Relaxed structures: P63/mmc Mo2GaC(0001) on P42/mnm MgF2(101)

6 cells of Mo2GaC(0001) on 2 of MgF2(101), with [1-100] along [10-1]; the film is strained by +4.2% and +0.4% in the plane and −2.9% along its normal. The learned potential PET-MAD placed the film on the substrate, for up to three pairs of terminations. DFT then relaxed up to 6 Å on each side of the interface, with the rest of the substrate held and the rest of the film rigid, and the same atoms of each slab alone.

The interface (12 C, 64 F, 12 Ga, 32 Mg and 24 Mo atoms), relaxed in r2SCAN+rVV10:
144
Lattice="0 5.495 0 -9.1727 0 0 0 0 46.08" pbc="T T F"
F -8.264 2.258 7.055
F -3.678 2.258 7.055
F -7.792 5.004 7.053
F -3.205 5.004 7.053
Mg -9.043 0.723 7.842
Mg -4.457 0.723 7.842
Mg -7.01 3.471 7.841
Mg -2.424 3.471 7.841
F -5.986 1.837 8.508
F -1.399 1.837 8.508
F -5.483 4.585 8.51
F -0.896 4.585 8.51
F -8.271 0.598 9.632
F -3.684 0.598 9.632
F -7.782 3.345 9.632
F -3.196 3.345 9.632
Mg -6.859 1.75 10.342
Mg -2.273 1.75 10.342
Mg -4.607 4.497 10.343
Mg -0.021 4.497 10.343
F -5.982 0.156 11.107
F -1.395 0.156 11.107
F -5.484 2.903 11.107
F -0.897 2.903 11.107
F -7.784 1.682 12.117
F -3.198 1.682 12.117
F -8.268 4.429 12.117
F -3.682 4.429 12.117
Mg -6.88 0.093 12.882
Mg -2.293 0.093 12.882
Mg -4.586 2.84 12.882
Mg 0 2.84 12.882
F -5.491 1.252 13.647
F -0.905 1.252 13.647
F -5.975 3.999 13.647
F -1.388 3.999 13.647
F -7.784 0.015 14.644
F -3.198 0.015 14.644
F -8.268 2.762 14.644
F -3.682 2.762 14.644
Mg -4.586 1.173 15.408
Mg 0 1.173 15.408
Mg -6.88 3.921 15.408
Mg -2.293 3.921 15.408
F -5.975 2.332 16.173
F -1.388 2.332 16.173
F -5.491 5.08 16.173
F -0.905 5.08 16.173
F -8.268 1.095 17.17
F -3.682 1.095 17.17
F -7.784 3.842 17.17
F -3.198 3.842 17.17
Mg -6.88 2.254 17.935
Mg -2.293 2.254 17.935
Mg -4.586 5.001 17.935
Mg 0 5.001 17.935
F -5.975 0.665 18.699
F -1.388 0.665 18.699
F -5.491 3.413 18.699
F -0.905 3.413 18.699
F -7.784 2.175 19.696
F -3.198 2.175 19.696
F -8.268 4.923 19.696
F -3.682 4.923 19.696
Mg -6.88 0.587 20.461
Mg -2.293 0.587 20.461
Mg -4.586 3.334 20.461
Mg 0 3.334 20.461
F -5.496 1.746 21.231
F -0.909 1.748 21.236
F -5.97 4.494 21.231
F -1.383 4.496 21.236
F -7.795 0.496 22.221
F -3.199 0.51 22.233
F -3.671 3.244 22.222
F -8.266 3.257 22.233
Mg -4.595 1.667 23.002
Mg -0.001 1.665 23.006
Mg -6.87 4.414 23.002
Mg -2.291 4.413 23.006
F -5.495 0.086 23.779
F -0.909 0.081 23.796
F -5.97 2.833 23.779
F -1.383 2.829 23.795
F -8.212 1.569 24.728
F -3.253 4.316 24.727
F -3.669 1.568 24.784
F -7.796 4.316 24.784
Mg -4.573 0.002 25.567
Mg -2.333 2.729 25.552
Mg -6.891 2.75 25.568
Mg -9.131 5.476 25.554
F -6.074 1.123 26.22
F -5.388 3.869 26.221
F -1.085 1.373 26.289
F -1.207 4.12 26.288
Mo -6.463 1.267 28.379
Mo -0.444 1.31 28.419
Mo -4.995 4.014 28.379
Mo -1.841 4.059 28.419
Mo -3.422 1.231 28.522
Mo -8.036 3.98 28.522
C -8.015 2.124 29.464
C -4.973 2.19 29.48
C -1.909 2.253 29.541
C -6.485 4.938 29.481
C -3.442 4.872 29.464
C -0.376 5 29.543
Mo -4.974 0.328 30.666
Mo -8.013 0.356 30.663
Mo -1.912 0.365 30.687
Mo -6.484 3.075 30.667
Mo -3.445 3.103 30.662
Mo -0.373 3.112 30.687
Ga -6.494 1.3 32.69
Ga -3.436 1.3 32.69
Ga -0.378 1.3 32.69
Ga -8.022 4.048 32.69
Ga -4.965 4.048 32.69
Ga -1.907 4.048 32.69
Mo -8.021 0.367 34.719
Mo -4.964 0.367 34.719
Mo -1.906 0.367 34.719
Mo -6.492 3.114 34.719
Mo -3.435 3.114 34.719
Mo -0.377 3.114 34.719
C -8.024 2.19 35.861
C -4.966 2.19 35.861
C -1.909 2.19 35.861
C -6.495 4.938 35.861
C -3.438 4.938 35.861
C -0.38 4.938 35.861
Mo -6.493 1.266 36.99
Mo -3.436 1.266 36.99
Mo -0.378 1.266 36.99
Mo -8.022 4.014 36.99
Mo -4.964 4.014 36.99
Mo -1.907 4.014 36.99
Ga -8.017 0.344 39.043
Ga -4.96 0.344 39.043
Ga -1.902 0.344 39.043
Ga -6.488 3.092 39.043
Ga -3.431 3.092 39.043
Ga -0.373 3.092 39.043

The strained slab of P63/mmc Mo2GaC(0001) alone (12 C, 12 Ga and 24 Mo atoms), relaxed in r2SCAN+rVV10:
48
Lattice="0 5.495 0 -9.1727 0 0 0 0 24" pbc="T T F"
Mo -6.493 1.223 6.696
Mo -3.435 1.224 6.696
Mo -0.378 1.223 6.696
Mo -8.022 3.991 6.695
Mo -4.964 3.99 6.695
Mo -1.906 3.991 6.695
C -8.022 2.16 7.741
C -4.964 2.16 7.741
C -1.907 2.16 7.741
C -6.493 4.901 7.766
C -3.435 4.901 7.766
C -0.378 4.901 7.767
Mo -8.021 0.324 8.938
Mo -4.964 0.323 8.938
Mo -1.906 0.324 8.938
Mo -6.493 3.061 8.924
Mo -3.435 3.061 8.924
Mo -0.378 3.061 8.924
Ga -6.493 1.262 10.952
Ga -3.436 1.262 10.952
Ga -0.378 1.262 10.952
Ga -8.022 4.01 10.952
Ga -4.965 4.01 10.952
Ga -1.907 4.01 10.952
Mo -8.021 0.329 12.982
Mo -4.963 0.329 12.982
Mo -1.906 0.329 12.982
Mo -6.492 3.076 12.982
Mo -3.435 3.076 12.982
Mo -0.377 3.076 12.982
C -8.024 2.152 14.123
C -4.966 2.152 14.123
C -1.909 2.152 14.123
C -6.495 4.9 14.123
C -3.437 4.9 14.123
C -0.38 4.9 14.123
Mo -6.493 1.229 15.253
Mo -3.435 1.229 15.253
Mo -0.378 1.229 15.253
Mo -8.022 3.976 15.253
Mo -4.964 3.976 15.253
Mo -1.907 3.976 15.253
Ga -8.017 0.306 17.306
Ga -4.96 0.306 17.306
Ga -1.902 0.306 17.306
Ga -6.488 3.054 17.306
Ga -3.431 3.054 17.306
Ga -0.373 3.054 17.306

The interface (12 C, 64 F, 12 Ga, 32 Mg and 24 Mo atoms), relaxed in r2SCAN+rVV10:
144
Lattice="0 5.495 0 -9.1727 0 0 0 0 46.08" pbc="T T F"
F -8.264 2.258 7.135
F -3.678 2.258 7.135
F -7.792 5.004 7.133
F -3.205 5.004 7.133
Mg -9.043 0.723 7.922
Mg -4.457 0.723 7.922
Mg -7.01 3.471 7.921
Mg -2.424 3.471 7.921
F -5.986 1.837 8.588
F -1.399 1.837 8.588
F -5.483 4.585 8.589
F -0.896 4.585 8.589
F -8.271 0.598 9.712
F -3.684 0.598 9.712
F -7.782 3.345 9.712
F -3.196 3.345 9.712
Mg -6.859 1.75 10.422
Mg -2.273 1.75 10.422
Mg -4.607 4.497 10.422
Mg -0.021 4.497 10.422
F -5.982 0.156 11.187
F -1.395 0.156 11.187
F -5.484 2.903 11.187
F -0.897 2.903 11.187
F -7.784 1.682 12.197
F -3.198 1.682 12.197
F -8.268 4.429 12.197
F -3.682 4.429 12.197
Mg -6.88 0.093 12.962
Mg -2.293 0.093 12.962
Mg -4.586 2.84 12.962
Mg 0 2.84 12.962
F -5.491 1.252 13.727
F -0.905 1.252 13.727
F -5.975 3.999 13.727
F -1.388 3.999 13.727
F -7.784 0.015 14.723
F -3.198 0.015 14.723
F -8.268 2.762 14.723
F -3.682 2.762 14.723
Mg -4.586 1.173 15.488
Mg 0 1.173 15.488
Mg -6.88 3.921 15.488
Mg -2.293 3.921 15.488
F -5.975 2.332 16.253
F -1.388 2.332 16.253
F -5.491 5.08 16.253
F -0.905 5.08 16.253
F -8.268 1.095 17.25
F -3.682 1.095 17.25
F -7.784 3.842 17.25
F -3.198 3.842 17.25
Mg -6.88 2.254 18.014
Mg -2.293 2.254 18.014
Mg -4.586 5.001 18.014
Mg 0 5.001 18.014
F -5.975 0.665 18.779
F -1.388 0.665 18.779
F -5.491 3.413 18.779
F -0.905 3.413 18.779
F -7.784 2.175 19.776
F -3.198 2.175 19.776
F -8.268 4.923 19.776
F -3.682 4.923 19.776
Mg -6.88 0.587 20.54
Mg -2.293 0.587 20.54
Mg -4.586 3.334 20.54
Mg 0 3.334 20.54
F -5.521 1.768 21.319
F -0.918 1.756 21.342
F -5.944 4.516 21.319
F -1.375 4.503 21.342
F -7.797 0.49 22.301
F -3.237 0.489 22.29
F -8.229 3.236 22.29
F -3.669 3.237 22.301
Mg -9.149 1.673 23.105
Mg -4.617 1.668 23.069
Mg -6.849 4.416 23.069
Mg -2.318 4.421 23.105
F -5.523 0.115 23.915
F -0.972 0.133 23.919
F -5.943 2.863 23.915
F -1.323 2.88 23.919
F -8.188 1.536 24.837
F -3.619 1.569 24.756
F -7.848 4.317 24.756
F -3.28 4.284 24.837
Mg -2.307 2.661 25.628
Mg -9.16 5.409 25.628
Mg -4.534 0.085 25.681
Mg -6.934 2.832 25.68
F -6.102 1.207 26.447
F -5.365 3.954 26.447
F -0.954 1.404 26.478
F -1.342 4.152 26.478
Ga -3.456 1.056 28.198
Ga -8.014 3.803 28.197
Ga -6.5 1.221 28.461
Ga -0.411 1.34 28.485
Ga -4.972 3.968 28.461
Ga -1.885 4.087 28.484
Mo -8.032 0.267 30.366
Mo -4.966 0.291 30.401
Mo -1.922 0.32 30.407
Mo -6.504 3.039 30.401
Mo -3.437 3.014 30.365
Mo -0.375 3.068 30.407
C -8.026 2.107 31.517
C -4.971 2.118 31.518
C -1.907 2.135 31.529
C -6.499 4.865 31.519
C -3.444 4.855 31.517
C -0.39 4.882 31.53
Mo -6.506 1.192 32.645
Mo -4.964 3.939 32.645
Mo -3.443 1.202 32.656
Mo -0.376 1.202 32.653
Mo -8.027 3.949 32.656
Mo -1.921 3.95 32.653
Ga -8.029 0.268 34.684
Ga -4.971 0.268 34.684
Ga -1.914 0.268 34.684
Ga -6.5 3.015 34.684
Ga -3.442 3.015 34.684
Ga -0.385 3.015 34.684
Mo -6.497 1.198 36.72
Mo -3.44 1.198 36.72
Mo -0.382 1.198 36.72
Mo -8.026 3.945 36.72
Mo -4.969 3.945 36.72
Mo -1.911 3.945 36.72
C -8.028 2.113 37.926
C -4.97 2.113 37.926
C -1.913 2.113 37.926
C -6.499 4.861 37.926
C -3.442 4.861 37.926
C -0.384 4.861 37.926
Mo -8.027 0.29 38.934
Mo -4.97 0.29 38.934
Mo -1.912 0.29 38.934
Mo -6.498 3.037 38.934
Mo -3.441 3.037 38.934
Mo -0.383 3.037 38.934

The strained slab of P63/mmc Mo2GaC(0001) alone (12 C, 12 Ga and 24 Mo atoms), relaxed in r2SCAN+rVV10:
48
Lattice="0 5.495 0 -9.1727 0 0 0 0 24" pbc="T T F"
Ga -6.502 1.203 6.677
Ga -3.444 1.203 6.677
Ga -0.387 1.203 6.677
Ga -8.031 3.951 6.677
Ga -4.973 3.951 6.677
Ga -1.915 3.951 6.677
Mo -8.032 0.255 8.76
Mo -4.974 0.255 8.76
Mo -1.917 0.255 8.76
Mo -6.503 3.002 8.76
Mo -3.446 3.002 8.76
Mo -0.388 3.002 8.76
C -8.032 2.081 9.881
C -4.975 2.081 9.881
C -1.917 2.081 9.881
C -6.503 4.828 9.881
C -3.446 4.828 9.881
C -0.388 4.828 9.881
Mo -6.504 1.164 11.02
Mo -3.446 1.164 11.02
Mo -0.389 1.164 11.02
Mo -8.032 3.912 11.02
Mo -4.975 3.912 11.02
Mo -1.917 3.912 11.02
Ga -8.034 0.233 13.05
Ga -4.976 0.233 13.05
Ga -1.918 0.233 13.05
Ga -6.505 2.981 13.05
Ga -3.447 2.981 13.05
Ga -0.39 2.981 13.05
Mo -6.502 1.163 15.086
Mo -3.445 1.163 15.086
Mo -0.387 1.163 15.086
Mo -8.031 3.911 15.086
Mo -4.973 3.911 15.086
Mo -1.916 3.911 15.086
C -8.033 2.079 16.292
C -4.975 2.079 16.292
C -1.917 2.079 16.292
C -6.504 4.826 16.292
C -3.446 4.826 16.292
C -0.389 4.826 16.292
Mo -8.032 0.256 17.3
Mo -4.974 0.256 17.3
Mo -1.917 0.256 17.3
Mo -6.503 3.003 17.3
Mo -3.446 3.003 17.3
Mo -0.388 3.003 17.3
